Relaxed structures: Fm-3m YH2(111) on Fm-3m NiSi2(111)

7 cells of YH2(111) on 7 of NiSi2(111), with [1-32] along [2-31]; the film is strained by +3.5% and +3.5% in the plane and −0.9% along its normal. The learned potential PET-MAD placed the film on the substrate, for up to three pairs of terminations. DFT then relaxed up to 6 Å on each side of the interface, with the rest of the substrate held and the rest of the film rigid, and the same atoms of each slab alone.

The interface (56 H, 28 Ni, 56 Si and 28 Y atoms), relaxed in r2SCAN+rVV10:
168
Lattice="-1.9002 9.8737 0 -7.6007 -6.5824 0 0 0 36" pbc="T T F"
Si -7.604 -4.384 6.556
Si -5.704 -1.093 6.556
Si -1.903 -1.093 6.556
Si -7.604 2.198 6.556
Si -3.803 2.198 6.556
Si -5.704 5.489 6.556
Si -1.903 5.489 6.556
Ni -5.704 -3.287 7.317
Ni -7.604 0.004 7.317
Ni -3.804 0.004 7.317
Ni -0.004 0.004 7.317
Ni -5.704 3.296 7.317
Ni -1.904 3.296 7.317
Ni -3.804 6.587 7.317
Si -7.604 -2.189 8.037
Si -3.804 -2.189 8.037
Si -5.704 1.102 8.037
Si -1.903 1.102 8.037
Si -7.604 4.393 8.037
Si -3.804 4.393 8.037
Si -1.903 7.684 8.037
Si -5.703 -3.29 9.604
Si -7.603 0.001 9.604
Si -3.803 0.001 9.604
Si -0.003 0.001 9.604
Si -5.703 3.292 9.604
Si -1.903 3.292 9.604
Si -3.803 6.584 9.604
Ni -7.604 -2.193 10.401
Ni -3.803 -2.193 10.401
Ni -5.703 1.099 10.401
Ni -1.903 1.099 10.401
Ni -7.604 4.39 10.401
Ni -3.803 4.39 10.401
Ni -1.903 7.681 10.401
Si -7.603 -4.387 11.151
Si -5.703 -1.096 11.151
Si -1.902 -1.096 11.151
Si -7.603 2.196 11.151
Si -3.802 2.196 11.151
Si -5.703 5.487 11.151
Si -1.902 5.487 11.151
Si -7.596 -2.198 12.716
Si -3.812 -2.207 12.717
Si -5.7 1.091 12.717
Si -1.899 1.081 12.718
Si -7.603 4.377 12.699
Si -3.803 4.362 12.717
Si -1.916 7.674 12.715
Ni -1.904 5.474 13.449
Ni -7.584 -4.398 13.462
Ni -5.696 -1.094 13.499
Ni -1.923 -1.116 13.497
Ni -7.614 2.194 13.46
Ni -3.788 2.163 13.5
Ni -5.706 5.455 13.465
Si -7.618 -0.005 14.236
Si -0.014 -0.01 14.246
Si -1.876 3.285 14.237
Si -3.799 6.54 14.241
Si -5.681 -3.301 14.253
Si -3.797 -0.02 14.339
Si -5.697 3.251 14.254
Si -7.574 -4.394 15.816
Si -7.628 2.184 15.813
Si -5.695 5.428 15.822
Si -1.898 5.463 15.815
Si -5.704 -1.079 15.867
Si -1.935 -1.149 15.866
Si -3.758 2.153 15.87
Ni -5.67 -3.268 16.518
Ni -7.657 0.027 16.485
Ni -0.055 -0.023 16.505
Ni -5.666 3.217 16.517
Ni -1.822 3.302 16.486
Ni -3.805 6.484 16.492
Ni -3.796 -0.027 16.682
Si -7.594 4.356 17.121
Si -3.695 -2.305 17.347
Si -7.547 -2.111 17.321
Si -5.814 1.026 17.346
Si -1.864 1.203 17.336
Si -3.721 4.28 17.329
Si -1.998 7.648 17.322
H -1.881 5.485 19.397
Y -5.21 -1.718 19.672
Y -1.565 -0.376 19.664
Y -8.052 0.552 19.673
Y -4.571 2.096 19.663
Y -1.175 3.42 19.674
Y -4.027 5.896 19.674
H -5.395 4.146 19.846
Y -7.58 4.404 19.848
H -6.57 -3.46 19.896
H -8.882 2.621 19.852
H -2.963 -2.005 20.234
H -2.461 1.709 20.228
H -5.938 0.294 20.267
H -3.788 0.003 20.403
H -4.371 -3.71 20.486
H -7.433 -1.459 20.505
H -0.27 1.344 20.48
H -6.704 2.381 20.483
H -3.224 3.891 20.509
H -2.592 7.448 20.504
H -5.149 -1.73 21.922
H -1.592 -0.316 21.921
H -4.594 2.063 21.92
H -8.111 0.625 21.962
H -1.081 3.443 21.964
H -4.054 5.823 21.963
H -7.58 4.389 22.093
Y -7.321 -1.408 22.738
Y -3.784 0.01 22.7
Y -3.24 3.783 22.74
Y -2.681 7.524 22.739
Y -4.318 -3.735 22.755
Y -0.271 1.413 22.754
Y -6.753 2.343 22.752
H -6.498 -3.436 23.376
H -2.964 -2.01 23.384
H -5.936 0.313 23.385
H -2.437 1.722 23.383
H -8.939 2.667 23.377
H -5.404 4.084 23.377
H -1.879 5.494 23.38
H -7.847 -5.163 24.936
H -7.304 -1.401 24.936
H -3.775 0.009 24.936
H -6.761 2.36 24.936
H -3.232 3.771 24.936
H -6.218 6.122 24.936
H -2.689 7.532 24.936
Y -6.488 -3.439 25.655
Y -2.959 -2.028 25.655
Y -5.945 0.322 25.655
Y -2.416 1.733 25.655
Y -8.931 2.673 25.655
Y -5.402 4.084 25.655
Y -1.873 5.494 25.655
H -5.131 -1.715 26.387
H -1.603 -0.305 26.387
H -8.117 0.635 26.387
H -4.588 2.046 26.387
H -1.06 3.457 26.387
H -7.574 4.397 26.387
H -4.046 5.807 26.387
H -6.486 -3.44 27.96
H -2.958 -2.029 27.96
H -5.943 0.322 27.96
H -2.415 1.732 27.96
H -8.93 2.672 27.96
H -5.401 4.083 27.96
H -1.872 5.493 27.96
Y -5.127 -1.714 28.573
Y -1.598 -0.303 28.573
Y -8.113 0.637 28.573
Y -4.584 2.048 28.573
Y -1.056 3.458 28.573
Y -7.57 4.399 28.573
Y -4.042 5.809 28.573
H -7.848 -5.16 29.467
H -7.306 -1.399 29.467
H -3.777 0.012 29.467
H -6.763 2.363 29.467
H -3.234 3.773 29.467
H -6.22 6.124 29.467
H -2.691 7.535 29.467

The strained slab of Fm-3m YH2(111) alone (56 H and 28 Y atoms), relaxed in r2SCAN+rVV10:
84
Lattice="-1.9002 9.8737 0 -7.6007 -6.5824 0 0 0 24" pbc="T T F"
H -6.491 -3.434 6.76
H -2.962 -2.023 6.76
H -5.948 0.328 6.76
H -2.42 1.738 6.76
H -8.934 2.678 6.76
H -5.406 4.089 6.76
H -1.877 5.5 6.76
Y -5.136 -1.708 7.663
Y -1.607 -0.298 7.663
Y -8.122 0.643 7.663
Y -4.593 2.053 7.663
Y -1.064 3.464 7.663
Y -7.579 4.404 7.663
Y -4.05 5.814 7.663
H -7.848 -5.157 8.223
H -7.306 -1.396 8.223
H -3.777 0.015 8.223
H -6.763 2.366 8.223
H -3.234 3.776 8.223
H -6.22 6.127 8.223
H -2.691 7.538 8.223
H -5.13 -1.714 9.826
H -1.601 -0.303 9.826
H -8.116 0.637 9.826
H -4.587 2.048 9.826
H -1.058 3.458 9.826
H -7.573 4.398 9.826
H -4.045 5.809 9.826
Y -7.843 -5.16 10.509
Y -7.3 -1.399 10.509
Y -3.771 0.012 10.509
Y -6.757 2.363 10.509
Y -3.228 3.773 10.509
Y -6.214 6.124 10.509
Y -2.685 7.535 10.509
H -6.487 -3.429 11.258
H -2.958 -2.018 11.258
H -5.944 0.332 11.258
H -2.415 1.743 11.258
H -8.93 2.683 11.258
H -5.401 4.094 11.258
H -1.872 5.504 11.258
H -7.849 -5.164 12.764
H -7.306 -1.403 12.764
H -3.777 0.008 12.764
H -6.763 2.359 12.764
H -3.234 3.769 12.764
H -6.22 6.12 12.764
H -2.691 7.53 12.764
Y -6.49 -3.441 13.483
Y -2.961 -2.03 13.483
Y -5.947 0.321 13.483
Y -2.418 1.731 13.483
Y -8.933 2.672 13.483
Y -5.404 4.082 13.483
Y -1.875 5.493 13.483
H -5.133 -1.717 14.215
H -1.605 -0.306 14.215
H -8.12 0.634 14.215
H -4.591 2.044 14.215
H -1.062 3.455 14.215
H -7.577 4.395 14.215
H -4.048 5.806 14.215
H -6.489 -3.441 15.788
H -2.96 -2.031 15.788
H -5.946 0.32 15.788
H -2.417 1.73 15.788
H -8.932 2.671 15.788
H -5.403 4.081 15.788
H -1.874 5.492 15.788
Y -5.129 -1.715 16.401
Y -1.601 -0.305 16.401
Y -8.115 0.636 16.401
Y -4.587 2.046 16.401
Y -1.058 3.457 16.401
Y -7.572 4.397 16.401
Y -4.044 5.808 16.401
H -7.85 -5.162 17.295
H -7.308 -1.4 17.295
H -3.779 0.01 17.295
H -6.765 2.361 17.295
H -3.236 3.772 17.295
H -6.222 6.122 17.295
H -2.693 7.533 17.295
